Relaxed structures: Pm-3n V3Sn(110) on Fm-3m Au(110)

1 cell of V3Sn(110) on 3 of Au(110), with [001] along [1-1-2]; the film is strained by +2.2% and +2.2% in the plane and −2.3% along its normal. The learned potential PET-MAD placed the film on the substrate, for up to three pairs of terminations. DFT then relaxed up to 6 Å on each side of the interface, with the rest of the substrate held and the rest of the film rigid, and the same atoms of each slab alone.

The interface (24 Au, 8 Sn and 24 V atoms), relaxed in r2SCAN+rVV10:
56
Lattice="2.9074 4.1116 0 -5.8147 4.1116 0 0 0 38.4" pbc="T T F"
Au -1.448 2.052 7.21
Au -4.355 6.164 7.21
Au -1.448 6.164 7.21
Au -5.81 4.108 8.469
Au -2.903 4.108 8.469
Au 0.004 4.108 8.469
Au -1.45 2.054 10.052
Au -4.357 6.166 10.052
Au -1.45 6.166 10.052
Au -5.813 4.112 11.467
Au -2.906 4.112 11.467
Au 0.001 4.112 11.467
Au -1.461 2.068 12.925
Au -4.36 6.166 12.918
Au -1.437 6.154 12.902
Au -2.912 8.213 14.317
Au -2.916 4.131 14.391
Au 0.041 4.099 14.397
Au -1.357 6.12 15.752
Au 1.404 2.021 15.85
Au -1.456 2.164 15.855
Au -2.784 8.048 17.129
Au 0.25 4.131 17.456
Au -2.816 4.533 17.553
V -1.002 2.066 18.447
V -0.866 6.301 18.427
V -3.585 6.643 19.349
V -4.924 4.472 19.513
V -2.19 3.848 20.066
V 0.697 5.017 20.067
Sn 0 2.442 21.002
Sn -1.435 6.423 21.054
V 2.245 3.932 21.745
V -3.64 4.936 21.736
V -2.158 2.395 22.69
V -0.695 4.432 22.736
V 0.75 1.881 23.595
V -2.164 7.037 23.603
Sn 1.478 4.452 24.349
Sn -2.881 4.453 24.355
V -0.712 2.917 25.155
V -0.685 5.986 25.157
V -5.065 4.455 26.053
V -3.614 6.511 26.053
V -2.137 3.922 26.963
V 0.732 4.979 26.962
Sn 0.028 2.393 27.721
Sn -1.436 6.51 27.717
V 2.266 3.897 28.62
V -3.672 5.007 28.617
V -2.158 2.396 29.374
V -0.703 4.456 29.372
V 0.759 1.883 30.284
V -2.151 7.027 30.286
Sn -2.867 4.449 31.171
Sn 1.472 4.462 31.169

The strained slab of Pm-3n V3Sn(110) alone (8 Sn and 24 V atoms), relaxed in r2SCAN+rVV10:
32
Lattice="2.9074 4.1116 0 -5.8147 4.1116 0 0 0 25.92" pbc="T T F"
V -1.023 3.163 6.626
V -0.939 6.183 6.636
V -5.18 4.355 7.504
V -3.543 6.663 7.507
V -2.198 3.985 7.983
V 0.665 5.037 8.037
Sn -0.041 2.454 9.062
Sn -1.378 6.489 9.208
V 2.205 3.95 9.797
V -3.673 5.029 9.844
V -2.121 2.41 10.845
V -0.692 4.432 10.841
V 0.759 1.887 11.622
V -2.163 7.037 11.709
Sn -2.878 4.461 12.448
Sn 1.481 4.46 12.441
V -0.709 2.925 13.248
V -0.682 5.994 13.25
V -5.062 4.463 14.146
V -3.611 6.519 14.146
V -2.134 3.93 15.056
V 0.735 4.987 15.055
Sn 0.031 2.4 15.814
Sn -1.433 6.518 15.81
V 2.269 3.905 16.713
V -3.669 5.015 16.709
V -2.155 2.404 17.467
V -0.7 4.464 17.465
V 0.762 1.891 18.376
V -2.148 7.035 18.378
Sn -2.864 4.457 19.263
Sn 1.475 4.47 19.262

The interface (24 Au, 8 Sn and 24 V atoms), relaxed in r2SCAN+rVV10:
56
Lattice="2.9074 4.1116 0 -5.8147 4.1116 0 0 0 38.4" pbc="T T F"
Au -1.448 2.052 6.847
Au -4.355 6.164 6.847
Au -1.448 6.164 6.847
Au -5.81 4.108 8.106
Au -2.903 4.108 8.106
Au 0.004 4.108 8.106
Au -1.45 2.054 9.69
Au -4.357 6.166 9.69
Au -1.45 6.166 9.69
Au -5.813 4.112 11.104
Au -2.906 4.112 11.104
Au 0.001 4.112 11.104
Au 1.443 2.052 12.514
Au -1.456 6.177 12.514
Au -1.442 2.087 12.631
Au 2.824 4.145 14.048
Au -0.013 4.174 14.042
Au -2.873 4.062 14.081
Au 1.268 2.088 15.257
Au -1.434 6.164 15.285
Au -1.591 1.95 16.13
Au -3.128 4.464 16.97
Au -2.905 7.739 17.073
Sn 0.642 2.257 17.88
Au -0.883 5.866 17.955
V -1.709 3.299 18.761
V 1.39 4.858 18.8
V -4.415 4.067 19.596
V -2.968 6.023 19.607
V -0.145 2.447 20.451
V -0.06 5.552 20.502
Sn -2.241 4.011 21.327
Sn 2.076 3.971 21.287
V -4.442 5.503 22.042
V -1.534 6.6 22.055
V -1.531 1.94 22.985
V -0.084 4.005 23.027
V -2.998 4.53 23.878
V -2.971 7.591 23.878
Sn 0.646 1.951 24.679
Sn -0.806 6.063 24.685
V -1.517 3.484 25.487
V 1.364 4.527 25.485
V -4.468 4.008 26.308
V -2.996 6.08 26.303
V -0.1 2.464 27.321
V -0.043 5.517 27.299
Sn -2.313 4.039 27.977
Sn 2.125 3.97 28.03
V -1.574 6.605 28.991
V -4.384 5.495 29.102
V -1.506 1.997 29.619
V -0.125 3.982 29.63
V -2.796 7.537 30.505
V -2.803 4.427 30.566
Sn -0.67 6.009 31.546

The strained slab of Pm-3n V3Sn(110) alone (8 Sn and 24 V atoms), relaxed in r2SCAN+rVV10:
32
Lattice="2.9074 4.1116 0 -5.8147 4.1116 0 0 0 26.88" pbc="T T F"
Sn 0.97 2.185 6.599
V 1.813 4.695 7.539
V -1.14 3.899 7.557
V -4.482 4.11 8.446
V -2.86 6.167 8.514
V -0.077 5.476 9.012
V -0.111 2.52 9.129
Sn -2.249 3.964 10.054
Sn 2.064 4.087 10.121
V -4.378 5.586 10.813
V -1.573 6.585 10.808
V -1.557 1.987 11.828
V -0.09 4.024 11.787
V -3.013 4.546 12.637
V -2.986 7.608 12.637
Sn 0.631 1.967 13.438
Sn -0.82 6.08 13.444
V -1.531 3.501 14.246
V 1.349 4.543 14.244
V -4.483 4.025 15.067
V -3.01 6.097 15.062
V -0.114 2.48 16.08
V -0.058 5.533 16.058
Sn -2.328 4.056 16.736
Sn 2.111 3.987 16.79
V -1.589 6.622 17.75
V -4.399 5.512 17.861
V -1.521 2.014 18.378
V -0.14 3.999 18.389
V -2.817 4.444 19.325
V -2.811 7.554 19.264
Sn -0.685 6.026 20.305
